Relaxed surfaces of LiGaFe2Ir4 (Pmm2)

Miller indices refer to the conventional cell with roughly a = 2.7 Å, b = 8.5 Å, c = 4.6 Å. A slab's termination, or an adsorbate's site, needn't be the most stable one. Unless it was free, the lattice is the bulk crystal's, which may come from another functional.

A (010) slab (8 Fe, 4 Ga, 16 Ir and 4 Li atoms), relaxed in r2SCAN:
32
Lattice="2.7402 0 0 0 9.462 0 0 0 30.9297" pbc="T T F"
Li 0 4.645 7.156
Ga 1.37 7.044 7.21
Ir 0 7.97 9.164
Ir 1.37 0.809 9.328
Ir 0 3.125 9.28
Ir 1.37 5.473 9.261
Fe 1.37 2.415 11.334
Fe 0 4.655 11.3
Fe 1.37 7.169 11.259
Fe 0 9.439 11.323
Ir 1.37 0.799 13.349
Ir 1.37 5.535 13.307
Ir 0 3.185 13.432
Ir 0 7.91 13.39
Ga 1.37 7.073 15.446
Li 0 0.028 15.468
Ga 1.37 2.342 15.483
Li 0 4.759 15.461
Ir 0 3.179 17.539
Ir 0 7.916 17.497
Ir 1.37 0.804 17.623
Ir 1.37 5.53 17.58
Fe 0 4.709 19.607
Fe 1.37 7.146 19.596
Fe 0 9.387 19.63
Fe 1.37 2.438 19.67
Ir 1.37 5.541 21.601
Ir 1.37 0.742 21.668
Ir 0 7.856 21.65
Ir 0 3.239 21.766
Ga 1.37 2.313 23.72
Li 0 9.376 23.773

A (010) slab (8 Fe, 4 Ga, 16 Ir and 4 Li atoms), relaxed in r2SCAN with the first 16 atoms held:
32
Lattice="2.7402 0 0 0 9.462 0 0 0 28.8773" pbc="T T F"
Fe 1.37 2.428 11.312
Fe 0 4.66 11.312
Fe 1.37 7.159 11.312
Fe 0 9.391 11.312
Ir 1.37 0.79 13.326
Ir 1.37 5.521 13.326
Ir 0 3.17 13.412
Ir 0 7.901 13.412
Li 0 0.014 15.465
Ga 1.37 2.326 15.465
Li 0 4.745 15.465
Ga 1.37 7.057 15.465
Ir 0 3.17 17.517
Ir 0 7.901 17.517
Ir 1.37 0.79 17.604
Ir 1.37 5.521 17.604
Li 0 4.684 7.024
Li 0 9.415 7.024
Ga 1.37 2.245 7.182
Ga 1.37 6.976 7.182
Ir 0 3.191 9.197
Ir 0 7.922 9.197
Ir 1.37 0.777 9.281
Ir 1.37 5.508 9.281
Fe 1.37 2.418 19.631
Fe 0 4.686 19.633
Fe 1.37 7.149 19.631
Fe 0 9.417 19.633
Ir 1.37 0.777 21.626
Ir 0 3.138 21.643
Ir 1.37 5.508 21.626
Ir 0 7.869 21.643

A (010) slab (16 Fe, 8 Ga, 32 Ir and 8 Li atoms, net moment 0.3 μB), relaxed in r2SCAN:
64
Lattice="5.4805 0 0 2.7402 9.462 0 0 0 30.9297" pbc="T T F"
Li 3.054 4.74 7.095
Li 2.797 9.379 7.091
Ga 1.32 2.442 7.315
Ga 6.759 7.074 7.31
Ir 2.788 1.537 9.22
Ir 5.418 1.551 9.207
Ir 2.784 6.296 9.216
Ir 5.385 6.26 9.218
Ir 6.829 8.713 9.243
Ir 4.136 3.914 9.33
Ir 1.362 4.004 9.253
Ir 4.132 8.647 9.338
Fe 0.018 0.054 11.3
Fe 2.712 0.074 11.32
Fe 1.362 2.317 11.258
Fe 4.083 2.324 11.32
Fe 2.745 4.797 11.3
Fe 5.477 4.797 11.325
Fe 6.831 7.038 11.266
Fe 4.103 7.061 11.328
Ir 1.366 3.943 13.311
Ir 4.101 3.949 13.34
Ir 4.099 8.676 13.342
Ir 6.844 8.679 13.312
Ir 2.727 1.571 13.414
Ir 5.471 1.566 13.4
Ir 2.727 6.297 13.408
Ir 5.472 6.3 13.415
Ga 1.359 2.401 15.463
Ga 4.099 2.401 15.467
Li 2.733 4.717 15.465
Li 5.473 4.717 15.464
Ga 4.099 7.134 15.467
Ga 6.839 7.134 15.463
Li 5.472 9.45 15.465
Li 8.212 9.45 15.464
Ir 2.731 1.566 17.529
Ir 5.468 1.571 17.515
Ir 2.731 6.3 17.514
Ir 5.468 6.297 17.522
Ir 1.361 3.949 17.59
Ir 4.106 3.943 17.618
Ir 4.104 8.679 17.618
Ir 6.84 8.676 17.588
Fe 2.758 0.054 19.63
Fe 5.452 0.074 19.61
Fe 1.343 2.324 19.609
Fe 2.737 4.797 19.605
Fe 5.486 4.797 19.63
Fe 6.843 7.061 19.602
Fe 4.102 2.317 19.671
Fe 4.091 7.038 19.663
Ir 1.396 3.914 21.599
Ir 6.872 8.647 21.591
Ir 5.528 1.537 21.71
Ir 2.678 1.551 21.722
Ir 4.102 4.004 21.677
Ir 2.644 6.26 21.711
Ir 5.524 6.296 21.714
Ir 4.089 8.713 21.686
Ga 4.06 2.442 23.615
Ga 4.018 7.074 23.619
Li 5.794 4.74 23.835
Li 5.538 9.379 23.839
